Relaxed crystal structures

Hf5Ge3 (I4/mcm), relaxed in r2SCAN:
{"group": "I4/mcm", "cell": {"a": 10.557, "c": 5.413}, "sites": [["Hf", "4b", 0, 0.5, 0.25], ["Hf", "16k", 0.0788, 0.217, 0], ["Ge", "4a", 0, 0, 0.25], ["Ge", "8h", 0.1625, 0.6625, 0]]}

W5Ge3 (I4/mcm), relaxed in r2SCAN:
{"group": "I4/mcm", "cell": {"a": 6.323, "c": 12.277}, "sites": [["W", "4c", 0, 0, 0], ["W", "16l", 0.1667, 0.6667, 0.1598], ["Ge", "4a", 0, 0, 0.25], ["Ge", "8h", 0.3622, 0.8622, 0]]}
